Relaxed structures: V3Al on amorphous SiO2

The learned potential PET-MAD made the oxide and the electrode by melting and quenching. DFT then relaxed the atoms toward forces of 0.1 eV/Å.

A periodic stack of oxide and electrode (Al21O68Si34V63), relaxed in r2SCAN:
186
Lattice="10.5 0 0 0 10.5 0 0 0 26.2944" pbc="T T T"
Si 4.998 1.665 0.095
O 1.322 6.2 0.147
O 8.025 3.795 0.164
O 3.7 2.613 0.252
Si 1.779 7.769 0.255
O 4.518 0.133 0.437
O 3.368 8.137 0.433
O 5.98 8.461 0.575
Si 2.248 3.099 0.741
O 8.298 9.799 0.655
Si 4.542 9.104 1.019
O 6.231 1.979 1.1
Si 7.389 8.661 1.343
Si 7.623 2.778 1.364
O 8.333 7.316 1.387
O 1.065 8.659 1.418
O 1.555 1.889 1.553
O 8.774 1.727 1.84
O 2.404 4.324 1.785
O 7.265 3.699 2.655
O 4.499 9.076 2.663
Si 8.604 6.722 2.842
O 7.024 8.878 2.922
Si 1.011 9.333 2.904
O 4.652 4.126 2.98
O 9.802 5.562 2.961
O 10.009 10.004 2.977
Si 9.339 0.99 3.194
Si 1.565 1.679 3.155
Si 3.075 4.259 3.237
O 1.982 0.106 3.307
O 7.206 6.213 3.532
Si 5.981 3.531 3.614
O 0.075 1.903 3.747
O 1.513 8.102 3.839
Si 5.639 8.904 3.844
O 2.519 2.812 3.902
O 2.821 5.681 3.942
O 5.759 2.005 4.016
O 9.274 7.516 4.154
O 8.179 0.944 4.304
Si 9.983 6.07 4.538
Si 2.141 6.916 4.747
O 5.887 10.158 4.817
Si 6.688 1.029 4.915
O 5.259 7.774 4.94
O 6.304 4.317 5.004
Si 7.293 5.585 5.019
O 8.879 5.16 5.339
O 0.819 6.157 5.389
O 3.013 7.496 5.926
O 6.99 6.275 6.431
O 6.691 1.554 6.455
V 2.674 1.893 6.465
Si 4.546 7.824 6.577
V 4.853 2.111 7.344
Al 3.156 4.226 7.358
V 5.797 4.959 7.405
V 8.588 5.263 7.496
Al 3.746 10.292 7.547
V 0.612 2.786 7.837
Al 7.746 2.753 7.759
Al 9.054 9.065 7.82
Al 1.043 0.11 7.94
V 6.686 0.029 8.018
V 0.626 5.787 8.132
V 6.92 7.384 8.123
Al 2.443 7.912 8.593
V 2.851 1.833 8.91
V 4.993 8.529 8.858
V 9.098 0.914 9.092
V 4.4 6.105 9.058
V 9.743 3.966 9.345
V 9.059 6.835 9.298
V 7.071 4.849 9.374
Al 4.719 3.561 9.467
Al 2.021 4.195 9.655
V 0.34 8.835 9.73
V 5.13 0.759 9.765
V 7.559 9.35 9.961
V 0.68 1.702 10.103
V 2.857 9.976 10.216
V 7.151 2.296 10.291
V 0.902 6.396 10.328
V 6.554 7.083 10.719
V 3.498 7.318 11.096
V 5.314 9.148 11.34
V 5.629 5.107 11.426
V 8.73 5.124 11.43
Al 9.51 10.276 11.385
V 2.707 2.439 11.522
V 9.285 7.599 11.536
V 9.209 2.272 11.774
V 5.049 2.781 11.835
Al 0.6 3.96 11.806
V 3.124 4.951 11.969
V 1.49 0.447 12.134
V 6.963 0.79 12.209
V 1.014 8.613 12.251
Al 4.168 0.571 12.419
Al 7.197 3.459 12.78
V 0.813 6.316 12.831
Al 7.426 8.769 12.811
V 3.285 8.79 13.006
V 5.246 7.192 13.206
V 7.297 5.99 13.454
V 9.387 4.403 13.841
V 0.448 2.092 13.893
V 9.932 10.124 13.873
V 4.926 4.503 13.951
V 9.336 7.453 14
V 3.26 2.414 14.088
V 2.965 6.539 14.146
V 5.422 9.72 14.189
V 5.798 1.801 14.344
V 8.379 1.78 14.322
V 1.701 4.224 14.292
V 2.364 0.134 14.445
V 1.288 8.442 14.839
V 7.887 10.046 15.22
V 6.997 3.909 15.304
V 0.49 6.15 15.342
V 6.942 7.822 15.26
V 5.385 6.154 15.72
V 3.953 8.412 15.666
V 9.606 3.276 15.876
V 10.204 0.645 15.972
V 3.154 5.076 16.023
V 1.965 2.107 16.111
Al 8.47 5.804 16.074
Al 4.151 0.611 16.295
Al 4.751 3.137 16.412
Al 9.693 8.471 16.388
Al 7.22 1.664 16.657
V 2.099 7.168 16.776
Al 1.861 9.936 16.948
Al 6.091 9.594 16.951
Al 1.026 4.403 17.187
O 2.918 2.424 20.23
O 4.27 4.936 20.167
O 2.822 10.084 20.161
O 4.496 7.737 20.323
O 7.462 0.734 20.4
O 5.424 2.623 20.691
O 9.526 9.476 20.721
Si 4.03 3.461 20.849
Si 4.05 9.228 20.839
O 5.181 10.398 20.817
Si 2.502 1.018 20.928
O 0.901 0.993 21.148
Si 6.079 1.22 21.113
Si 4.494 6.278 21.093
Si 8.182 10.162 21.386
Si 10.451 10.361 21.772
O 5.824 5.962 22.037
O 3.222 6.304 22.113
O 7.108 9.173 22.114
O 3.308 1.004 22.376
O 3.538 3.763 22.388
O 3.603 8.968 22.388
O 9.114 0.496 22.486
O 6.546 1.421 22.662
O 0.749 9.461 22.84
Si 3.217 5.127 23.231
Si 3.683 10.256 23.373
Si 6.461 9.058 23.621
Si 5.868 6.085 23.689
O 7.851 3.329 23.888
O 5.764 7.664 23.931
O 5.22 10.112 23.944
O 1.803 5.201 23.995
Si 6.97 1.987 24.105
O 4.502 5.365 24.229
Si 1.037 9.649 24.417
O 7.177 5.624 24.546
O 7.792 9.155 24.54
O 2.52 10.355 24.523
O 5.567 2.103 24.93
Si 8.247 4.468 24.979
O 9.777 5.052 24.953
O 7.937 1.134 25.092
O 1.25 8.222 25.096
O 10.238 10.316 25.146
Si 0.875 5.074 25.323
Si 8.632 10.226 25.411
O 1.248 3.599 25.892

A periodic stack of oxide and electrode (Al21O68Si34V63), relaxed in r2SCAN:
186
Lattice="10.5 0 0 0 10.5 0 0 0 27.1303" pbc="T T T"
O 4.069 10.439 0.13
O 1.599 5.688 0.349
O 3.128 3.566 0.692
O 5.778 8.511 0.886
Si 7.208 7.78 0.973
O 8.36 8.867 1.267
Si 4.748 9.659 1.35
O 0.045 7.518 1.406
Si 0.935 6.21 1.74
O 2.1 1.382 1.892
O 3.521 8.849 2.035
O 10.478 10.198 1.979
Si 2.953 2.768 2.115
Si 9.747 8.758 2.091
O 5.552 0.245 2.224
O 7.165 6.647 2.159
O 0.072 4.997 2.409
Si 0.791 0.877 2.736
O 4.361 2.443 2.805
O 2.068 6.727 2.784
O 4.661 6.573 2.903
O 10.458 2.267 3.01
Si 3.396 7.587 3.042
O 2.132 3.673 3.182
Si 0.522 3.765 3.401
Si 6.15 6.963 3.385
Si 5.255 1.254 3.455
O 9.443 8.373 3.628
O 6.306 8.592 3.739
O 1.291 0.151 4.107
O 6.57 1.951 4.068
O 3.438 8.247 4.507
O 4.446 0.36 4.555
O 0.14 4.146 4.919
O 8.043 4.094 4.905
O 6.442 6.599 4.97
Si 9.46 8.013 5.2
Si 7.438 2.604 5.29
Si 6.559 8.229 5.339
Si 4.021 9.513 5.348
O 9.485 6.419 5.411
O 8.769 1.635 5.465
Si 9.324 4.806 5.647
Si 1.21 10.127 5.631
O 0.233 8.829 5.816
O 8.051 8.567 5.871
O 5.347 8.946 6.158
O 2.702 9.883 6.225
O 0.599 0.874 6.487
O 6.582 2.673 6.635
Si 9.463 1.238 6.895
O 9.237 4.499 7.237
V 1.217 1.767 8.306
V 6.633 2.696 8.504
V 10.187 3.528 8.724
V 7.846 4.384 8.786
Al 4.045 1.908 8.957
V 8.998 1.244 9.095
Al 2.304 4.098 9.073
Al 3.538 6.426 9.348
V 7.745 8.914 9.289
Al 2.617 10.303 9.351
V 6.631 0.461 9.556
V 0.178 9.328 9.684
V 4.914 8.553 9.842
Al 0.738 6.286 9.854
V 4.827 4.317 10.059
Al 6.713 6.484 10.061
V 0.503 1.214 10.494
V 9.023 5.075 10.75
V 8.364 2.592 10.812
V 9.06 7.642 10.781
V 2.385 8.183 10.865
V 5.523 2.353 11.048
V 8.746 10.216 10.991
V 4.641 10.427 10.979
V 2.71 2.523 11.206
V 0.513 3.724 11.177
V 6.53 8.718 11.635
V 6.725 4.302 11.677
V 2.672 5.375 11.656
V 5.024 6.239 11.993
V 1.978 10.264 12.039
V 0.029 8.98 12.225
V 7.115 0.863 12.3
V 0.109 6.168 12.47
V 4.037 8.515 12.647
V 7.843 6.517 12.722
V 4.153 1.14 12.814
V 9.739 1.262 12.757
V 4.104 3.753 12.885
V 8.716 3.55 13.084
V 1.825 1.86 13.449
V 1.286 4.339 13.486
V 1.907 7.731 13.6
V 8.077 9.319 13.575
Al 6.238 2.608 13.935
V 5.756 7.664 14.07
V 5.628 10.28 14.151
V 6.587 5.182 14.269
Al 3.802 5.822 14.411
Al 2.859 10.093 14.435
V 0.176 10.347 14.425
Al 10.01 7.743 14.468
Al 9.4 5.201 14.928
V 8.14 1 14.995
V 3.904 1.977 15.065
Al 10.372 2.608 15.063
V 7.75 7.252 15.476
V 1.386 6.16 15.593
V 2.453 3.78 15.719
V 3.537 8.041 15.81
V 7.949 3.073 15.999
V 5.329 4.091 16.069
V 1.172 8.973 16.114
V 1.826 1.242 16.238
V 8.948 9.317 16.243
V 5.868 1.327 16.347
V 5.553 6.579 16.402
Al 6.262 9.212 16.39
V 3.946 10.321 16.77
V 10.322 0.721 16.955
V 0.668 4.48 16.971
V 9.807 6.876 16.983
V 7.677 5.171 17.145
V 3.573 5.521 17.271
Al 3.815 2.6 17.639
Al 7.894 0.621 17.903
Al 1.776 7.221 17.976
V 7.564 7.581 18.018
Al 6.528 3.015 18.249
Al 4.54 8.037 18.335
Al 1.988 10.157 18.341
Al 10.15 8.97 18.48
V 5.831 5.594 18.628
Al 5.453 0.154 18.82
O 0.381 3.102 19.83
O 5.066 0.679 20.802
O 2.678 2.161 20.782
O 6.156 5.506 20.796
Si 1.067 2.108 20.982
Si 10.339 4.116 21.031
O 8.724 4.196 21.001
O 0.21 8.343 21.038
O 0.589 0.584 21.214
O 0.394 5.635 21.245
Si 4.119 1.972 21.423
Si 7.703 5.356 21.466
O 8.526 6.745 21.493
O 4.974 3.307 21.571
Si 10.137 6.976 21.745
Si 0.415 9.686 21.991
O 0.52 3.125 22.168
Si 5.494 4.71 22.151
Si 5.054 10.471 22.352
O 4.313 9.044 22.451
O 4.033 1.176 22.848
O 6.98 4.776 22.847
O 1.72 9.395 22.911
O 9.52 9.661 22.85
O 4.362 5.283 23.118
O 6.441 0.052 23.167
O 10.292 7.258 23.364
Si 3.091 8.834 23.545
O 2.996 7.284 23.987
Si 9.37 8.469 23.982
O 7.919 7.771 24.148
O 0.244 1.331 24.364
Si 4.043 6.141 24.475
Si 6.614 0.229 24.801
O 3.527 9.666 24.842
O 5.445 6.847 24.907
O 8.097 0.813 25.142
O 5.339 1.099 25.317
Si 6.76 7.712 25.289
O 9.814 9.331 25.305
Si 9.692 0.483 25.353
O 6.397 9.279 25.483
O 3.389 5.182 25.618
O 2.635 1.438 25.684
Si 1.098 1.932 25.675
Si 3.894 0.44 25.763
O 1.258 3.531 25.942
O 7.406 7.104 26.643
O 10.475 1.159 26.657
Si 2.362 4.487 26.707

A periodic stack of oxide and electrode (Al21O68Si34V63), relaxed in r2SCAN:
186
Lattice="10.5 0 0 0 10.5 0 0 0 27.3293" pbc="T T T"
Si 1.762 9.724 0.192
O 1.738 5.694 0.531
Si 0.603 6.861 0.575
O 1.34 8.281 0.727
O 4.205 4.777 0.968
Si 4.354 3.145 1.05
O 6.552 8.686 1.059
Si 1.563 1.893 1.337
O 1.784 0.28 1.413
O 2.969 2.602 1.693
O 10.045 6.809 1.788
O 5.621 2.622 1.899
O 7.305 0.546 2.157
O 0.311 2.359 2.246
Si 7.051 9.441 2.406
Si 6.652 1.863 2.909
O 8.454 8.723 2.886
Si 9.529 7.534 3.139
O 5.81 9.278 3.454
O 7.64 2.932 3.608
Si 0.271 2.721 3.834
O 0.167 4.353 3.964
O 8.841 6.342 4.005
O 0.373 7.989 3.991
O 3.621 0.376 4.234
O 5.993 1.216 4.232
O 1.69 2.181 4.313
Si 5.154 10.357 4.495
O 9.61 2.079 4.762
Si 9.732 5.307 4.868
Si 2.989 1.65 5.058
O 2.572 6.616 5.106
Si 8.096 2.788 5.234
O 3.992 2.934 5.172
Si 1.133 7.409 5.309
O 8.764 4.325 5.723
O 6.521 3.35 5.864
O 0.135 6.218 5.886
O 5.313 9.874 5.998
O 4.709 5.255 6.239
Si 4.93 3.53 6.374
Si 3.372 6.152 6.442
O 1.446 8.553 6.394
O 2.58 1.194 6.532
O 3.701 7.536 7.336
Al 8.947 1.038 7.387
O 2.367 5.388 7.513
Al 5.467 0.125 7.552
V 6.922 2.614 7.726
V 8.802 3.951 7.704
Si 2.474 8.755 7.738
V 2.514 0.612 8.234
V 5.802 5.307 8.394
V 0.443 5.287 8.478
Al 0.489 2.663 8.731
V 4.76 2.69 8.748
V 2.926 3.925 8.806
Al 8.317 6.21 8.763
V 2.884 6.654 9.147
Al 0.452 7.864 9.127
V 5.35 8.135 9.328
V 7.335 0.122 9.398
V 10.449 0.179 9.573
V 8.57 2.208 9.622
V 4.436 0.09 9.909
V 8.448 8.654 9.886
V 6.815 4.196 10.118
V 2.369 9.344 10.181
V 2.408 1.754 10.255
V 9.502 4.315 10.323
V 4.5 5.375 10.375
V 6.136 1.655 10.704
V 1.703 4.374 10.683
V 6.728 6.708 10.786
V 9.724 6.498 10.962
V 10.487 2.276 11.405
V 4.152 2.946 11.439
V 1.757 6.88 11.434
V 0.021 8.842 11.389
V 4.206 7.995 11.492
V 8.528 0.176 11.647
V 6.164 9.559 11.645
V 0.876 0.436 12.017
Al 8.005 2.855 12.02
V 3.828 0.542 12.324
Al 8.261 8.112 12.412
Al 3.432 5.24 12.673
Al 0.079 4.681 12.771
V 8.084 5.543 12.821
V 2.039 2.743 12.947
V 5.954 4.207 12.914
V 2.209 9.153 12.928
V 5.96 7.004 13.254
V 6.299 1.309 13.549
V 0.27 7.194 13.587
V 9.319 1.309 13.748
V 4.945 9.363 13.925
V 10.031 9.47 13.912
V 4.127 3.173 14.193
V 3.276 7.445 14.175
V 7.5 9.698 14.283
V 8.11 3.452 14.393
Al 1.305 0.779 14.601
V 1.811 5.339 14.751
Al 0.194 3.218 14.919
V 8.307 7.449 14.906
V 3.853 0.708 15.026
V 4.339 5.567 15.1
V 6.725 5.171 15.316
V 9.501 5.511 15.253
V 1.65 8.741 15.439
V 5.925 7.802 15.687
V 5.931 2.725 15.784
V 8.221 1.182 15.915
V 2.492 2.733 16.029
V 5.974 0.172 16.107
V 10.198 9.976 16.309
V 10.315 7.442 16.541
V 4.231 8.949 16.674
Al 2.584 6.742 16.894
Al 8.46 3.721 16.986
Al 7.884 9.107 17.016
Al 2.161 0.192 17.108
V 3.725 4.275 17.054
Al 0.881 4.61 17.116
Al 0.116 1.925 17.237
Al 7.873 6.414 17.335
Al 4.433 1.612 17.603
Al 5.135 6.367 17.656
V 7.257 1.5 17.954
Al 6.148 4.005 18.139
O 8.205 1.414 19.895
O 0.053 2.738 20.287
O 0.259 0.024 20.479
Si 9.793 1.328 20.564
O 0.699 7.799 20.801
O 1.262 5.126 20.943
O 6.58 0.082 21.427
Si 7.541 1.382 21.472
Si 0.51 3.769 21.464
Si 0.469 9.254 21.516
Si 1.31 6.575 21.703
O 9.082 1.354 22.036
O 2.796 7.054 22.175
O 9.549 9.157 22.277
O 6.781 2.476 22.407
O 1.479 2.899 22.442
O 9.736 4.263 22.378
O 4.502 9.087 22.375
O 1.797 9.445 22.475
Si 5.856 9.885 22.726
Si 3.079 8.491 22.905
O 0.426 6.435 23.069
O 7.04 8.909 23.29
Si 8.625 9.216 23.587
O 5.464 0.633 23.707
Si 10.138 5.154 23.697
Si 6.116 2.132 23.875
Si 1.37 2.845 24.063
O 8.674 0.169 24.264
O 5.136 3.33 24.315
O 0.691 4.248 24.545
O 3.206 8.301 24.512
O 0.464 1.629 24.591
O 8.91 5.633 24.635
O 9.26 8.192 24.625
O 2.799 2.538 24.706
O 7.12 2.005 25.136
Si 3.973 3.334 25.45
Si 8.079 0.807 25.621
Si 8.983 6.957 25.598
O 3.385 4.789 25.834
O 5.458 8.637 25.881
Si 3.878 8.396 25.991
Si 0.275 1.274 26.154
O 7.654 7.333 26.436
O 0.684 10.229 26.417
O 9.223 1.482 26.524
O 10.265 6.755 26.537
O 7.465 10.087 26.458
O 4.475 2.629 26.826
Si 6.785 8.67 26.796
O 3.208 9.623 26.802
O 3.719 7.074 26.897
O 1.171 2.226 27.115
Si 3.248 5.585 27.25

A periodic stack of oxide and electrode (Al21O68Si34V63), relaxed in r2SCAN:
186
Lattice="10.5 0 0 0 10.5 0 0 0 26.3767" pbc="T T T"
Si 7.395 4.086 0.074
O 6.141 5.085 0.27
O 0.139 2.693 0.514
O 3.748 8.919 0.516
O 6.97 2.652 0.705
O 8.708 4.57 0.873
Si 4.68 5.441 0.876
O 9.039 9.582 0.927
O 0.737 5.148 1.138
O 2.631 2.289 1.177
Si 10.129 3.988 1.344
O 2.08 7.314 1.691
O 4.161 4.268 1.847
O 4.674 6.809 1.761
Si 3.536 7.971 1.844
O 9.961 7.294 1.962
Si 0.827 6.435 2.116
O 5.007 1.804 2.227
Si 6.544 2.308 2.215
Si 3.701 2.783 2.287
Si 9.514 8.817 2.263
O 7.595 1.238 2.838
O 10.027 3.703 2.947
O 0.278 9.505 2.991
O 6.605 3.631 3.212
O 8.213 8.878 3.244
O 3.517 8.73 3.264
O 0.955 5.817 3.624
O 7.5 6.349 3.553
O 3.155 2.844 3.806
Si 7.294 7.901 4.11
O 1.472 1.011 4.153
Si 0.15 4.527 4.21
O 5.805 8.393 4.284
Si 8.123 1.095 4.377
Si 0.464 10.286 4.411
Si 4.346 9.028 4.628
O 4.449 0.152 4.734
O 9.518 0.461 4.657
Si 6.748 3.427 4.812
Si 2.097 2.284 4.928
O 8.132 2.604 5.029
Si 8.053 5.902 5.031
O 1.026 3.527 5.098
O 6.993 0.294 5.205
O 9.459 5.151 5.154
O 5.525 2.533 5.347
Si 5.554 0.919 5.617
O 6.905 4.85 5.643
O 7.933 7.437 5.602
O 0.854 9.368 5.653
O 3.821 8.471 6.037
O 2.497 1.874 6.447
O 5.371 0.679 7.175
V 0.897 9.181 7.507
Si 3.463 8.578 7.724
Al 8.831 1.974 7.81
V 6.639 5.003 7.832
V 1.244 1.616 8.021
V 3.78 1.097 8.298
V 9.144 4.731 8.313
Al 6.66 8.094 8.264
Al 1.555 4.424 8.551
Al 9.482 7.678 8.636
V 6.532 0.508 8.738
Al 4.464 3.854 8.802
V 9.772 10.403 8.948
Al 4.643 6.665 9.048
V 1.821 7.156 9.04
V 2.224 10.108 9.324
V 7.248 3.324 9.365
V 10.168 3.044 9.647
V 7.592 6.159 9.66
V 4.953 9.475 9.777
V 2.563 2.458 9.893
V 10.469 5.758 10.104
V 7.897 9.126 10.239
V 5.298 1.806 10.271
V 2.966 5.348 10.489
V 0.444 8.772 10.508
V 8.34 1.373 10.578
V 5.793 4.917 10.786
Al 0.667 1.014 10.889
V 3.321 8.118 10.934
V 8.7 4.417 11.196
V 3.543 0.514 11.296
V 6.017 7.605 11.264
V 1.107 3.951 11.524
V 9.016 7.312 11.594
V 6.468 0.024 11.735
Al 3.972 3.409 11.948
Al 1.395 6.777 12.027
V 9.317 10.076 12.061
Al 6.834 2.886 12.25
V 4.234 6.175 12.506
V 1.794 9.588 12.462
V 9.713 2.552 12.558
V 7.151 5.727 12.716
V 4.625 9.154 12.821
Al 2.097 1.995 12.98
V 10.008 5.368 13.095
V 7.503 8.655 13.153
V 4.934 1.335 13.383
V 2.462 4.818 13.643
V 10.41 8.36 13.565
V 7.955 0.992 13.717
V 5.337 4.327 13.971
V 2.837 7.699 13.986
Al 0.229 0.597 14.068
V 8.318 3.96 14.233
V 5.762 7.227 14.229
V 3.14 0.077 14.431
V 0.566 3.521 14.503
V 8.572 6.85 14.579
V 6.089 10.098 14.768
V 0.93 6.339 14.924
V 3.551 2.979 15.012
V 6.424 2.498 15.231
V 8.828 9.72 15.156
V 1.481 9.241 15.42
V 4.048 5.772 15.557
V 9.423 2.242 15.653
V 4.225 8.46 15.717
Al 6.747 5.443 15.887
V 1.758 1.671 16.009
V 9.578 5.153 16.033
V 7.138 8.231 16.067
V 4.497 1.305 16.271
V 7.5 0.813 16.473
Al 1.986 4.449 16.537
Al 9.979 7.851 16.628
V 4.866 3.807 17.042
Al 10.389 0.176 17.062
Al 2.243 7.246 17.054
Al 7.813 3.465 17.181
V 2.68 10.049 17.228
Al 5.468 9.758 17.507
Al 2.8 2.088 18.388
Al 0.852 8.875 18.728
O 5.396 4.844 19.114
Si 4.108 3.842 19.707
O 1.9 2.103 19.953
O 7.782 3.692 20.147
Si 6.344 4.446 20.444
O 2.727 4.506 20.371
O 10.472 3.863 20.541
Si 1.556 3.424 20.801
O 0.079 9.451 20.792
O 9.37 1.494 20.874
Si 9.091 3.12 20.973
O 5.158 3.455 20.991
O 8.562 7.463 21.222
O 6.564 5.775 21.352
Si 10.039 0.309 21.729
Si 9.695 8.431 21.816
Si 7.487 6.753 22.243
O 1.622 3.237 22.423
O 8.67 3.354 22.514
O 9.014 9.771 22.504
O 0.118 7.567 22.828
O 0.59 0.797 22.867
O 6.746 7.955 23.05
O 8.299 5.869 23.314
O 2.492 5.355 23.592
Si 8.83 4.401 23.729
Si 1.475 4.102 23.768
O 10.411 4.486 24.05
Si 0.745 0.266 24.416
Si 0.422 7.881 24.408
Si 6.4 8.78 24.408
O 1.279 9.253 24.387
O 5.003 9.679 24.41
O 3.444 7.656 24.476
O 7.867 3.896 24.92
Si 2.724 6.289 24.886
O 9.795 0.328 25.12
O 7.503 9.733 25.055
O 1.997 3.472 25.164
O 1.2 6.756 25.248
O 9.531 8.156 25.171
O 1.728 1.031 25.42
Si 4.365 8.562 25.436
O 5.815 7.762 25.569
Si 8.955 9.582 25.698
O 3.589 5.614 26.061
Si 1.632 2.384 26.297

A periodic stack of oxide and electrode (Al21O68Si34V63), relaxed in r2SCAN:
186
Lattice="10.5 0 0 0 10.5 0 0 0 27.0572" pbc="T T T"
O 1.534 1.602 0.427
Si 0.858 5.884 0.374
Si 0.557 2.911 0.631
O 7.609 9.52 0.791
O 4.842 7.877 0.921
O 1.012 4.403 1.033
O 1.051 9.559 1.05
Si 5.629 4.886 1.444
O 0.507 7.009 1.496
O 6.878 5.981 1.616
O 9.969 2.506 1.778
O 4.21 5.571 1.835
Si 1.2 8.347 2.134
Si 4.174 7.178 2.215
Si 7.598 9.706 2.382
O 2.723 7.866 2.455
O 6.149 10.442 2.617
O 6.252 3.952 2.664
O 8.929 4.663 2.781
O 9 10.454 2.761
Si 7.408 5.117 2.92
Si 9.705 3.313 3.162
O 7.529 8.383 3.324
O 5.08 7.372 3.534
O 0.493 8.941 3.49
Si 10.229 10.35 3.846
O 0.882 1.046 3.91
O 0.625 3.64 3.87
Si 5.499 0.314 4.035
O 4.267 1.358 4.057
Si 6.554 7.44 4.233
O 8.834 2.491 4.267
O 7.212 5.955 4.269
O 6.74 1.049 4.792
Si 1.144 2.429 4.82
O 4.989 9.628 5.019
O 9.459 0.086 5.288
O 2.626 2.871 5.274
Si 9.196 1.67 5.647
Si 3.76 1.75 5.568
O 6.506 7.853 5.794
O 0.13 2.291 6.109
O 3.004 0.6 6.361
Si 6.519 1.345 6.354
O 5.123 2.202 6.455
Si 5.461 8.933 6.484
O 8.013 1.905 6.797
O 6.41 10.362 7.03
Al 2.936 0.01 7.988
Al 0.957 7.884 7.989
Al 1.328 5.162 8.428
V 4.279 8.29 8.77
V 5.861 9.888 8.876
V 8.035 1.425 9.334
Al 9.174 9.131 9.415
V 4.352 2.491 9.527
V 6.954 7.428 9.661
V 10.03 6.573 9.841
V 1.312 9.647 9.807
V 1.694 1.811 9.942
V 4.727 5.722 9.931
V 10.103 3.659 10.04
Al 7.012 4.121 10.125
Al 2.283 7.031 10.086
V 4.159 0.065 10.249
V 2.436 4.164 10.473
V 9.857 0.831 10.628
V 5.973 1.788 11.045
V 7.249 10.184 11.015
V 5.347 8.267 11.061
V 8.287 7.753 11.524
V 0.406 8.304 11.538
V 8.441 2.415 11.618
V 4.808 3.928 11.616
V 8.874 5.262 11.601
V 3.213 1.767 11.847
V 6.236 6.098 11.838
V 2.949 9.007 11.756
V 0.781 5.641 11.913
V 0.531 2.99 12.016
V 3.618 6.212 12.075
Al 1.113 0.3 12.302
Al 5.037 10.38 12.716
V 9.098 9.956 12.759
Al 2.753 4.059 13.087
V 7.015 3.837 13.218
V 7.108 8.879 13.447
Al 7.085 1.206 13.593
V 2.025 7.621 13.586
V 9.951 7.046 13.685
Al 4.704 7.897 13.749
V 4.506 2.272 13.758
V 7.496 6.31 13.836
V 9.319 4.215 13.88
V 9.707 1.55 13.955
V 5.033 5.085 14.144
V 2.807 10.067 14.107
V 1.726 1.954 14.251
V 1.059 5.167 14.485
V 0.274 9.488 14.525
V 3.273 6.242 15.289
V 5.741 9.991 15.343
V 8.463 8.08 15.477
V 8.388 0.068 15.562
V 5.677 2.876 15.568
V 2.918 3.613 15.706
V 8.077 2.718 15.912
V 7.187 5.045 15.923
Al 3.681 1.101 16.007
Al 0.16 3.119 15.968
V 9.692 5.721 16.068
V 5.854 7.404 16.054
V 1.142 7.499 16.081
V 3.457 8.951 16.057
V 1.069 0.412 16.312
V 4.903 5.263 16.964
V 1.728 4.936 17.189
V 9.801 8.877 17.213
Al 6.296 1.123 17.462
V 7.453 9.287 17.527
Al 9.402 1.183 17.717
V 5.102 8.996 17.74
Al 7.923 6.719 17.806
V 6.766 3.747 17.949
V 9.412 4.306 17.946
Al 3.205 7.021 17.857
V 1.576 2.24 17.956
Al 4.17 3.001 17.961
Al 1.627 9.067 18.245
Al 3.456 0.4 18.489
V 0.297 6.387 18.457
O 7.782 4.223 19.483
Al 9.146 8.316 19.537
Si 0.292 4.002 19.834
O 1.183 5.565 20.149
O 1.315 2.63 20.199
Si 8.226 4.404 21.032
O 9.762 3.853 21.18
O 2.26 0.282 21.404
O 2.29 7.901 21.448
Si 1.353 1.666 21.533
O 8.329 5.984 21.511
Si 1.721 6.341 21.505
O 9.285 8.409 21.483
O 10.343 0.937 21.673
O 7.11 3.688 21.984
O 2.805 5.272 22.056
Si 2.109 9.354 22.217
Si 9.79 9.969 22.187
O 0.382 6.421 22.408
Si 9.347 6.89 22.369
O 1.976 2.712 22.681
O 4.532 3.383 22.832
O 0.603 9.348 22.891
O 8.391 10.223 22.917
Si 3.019 3.971 23.021
Si 6.118 3.137 23.143
O 6.467 1.544 23.378
O 3.081 9.522 23.491
O 8.915 6.866 23.915
Si 7.744 0.755 23.983
O 8.929 1.805 24.369
O 6.415 3.893 24.527
O 2.8 4.702 24.495
O 2.177 7.447 24.671
Si 2.589 9.023 24.956
Si 2.921 6.118 25.308
O 7.454 10.418 25.337
Si 8.973 6.599 25.53
O 4.47 6.534 25.573
O 1.479 10.027 25.602
Si 9.197 2.046 25.948
O 7.851 5.497 25.931
O 6.349 8.212 25.881
Si 6.996 4.118 26.004
O 3.846 9.072 25.953
O 8.859 8.118 26.096
O 10.382 3.103 26.215
O 10.336 6.009 26.177
Si 7.604 9.116 26.307
Si 4.874 7.898 26.374
O 7.846 2.799 26.492
O 9.796 0.642 26.612
O 2.328 6.076 26.805
Si 0.855 0.187 26.963
O 5.733 4.243 27.03
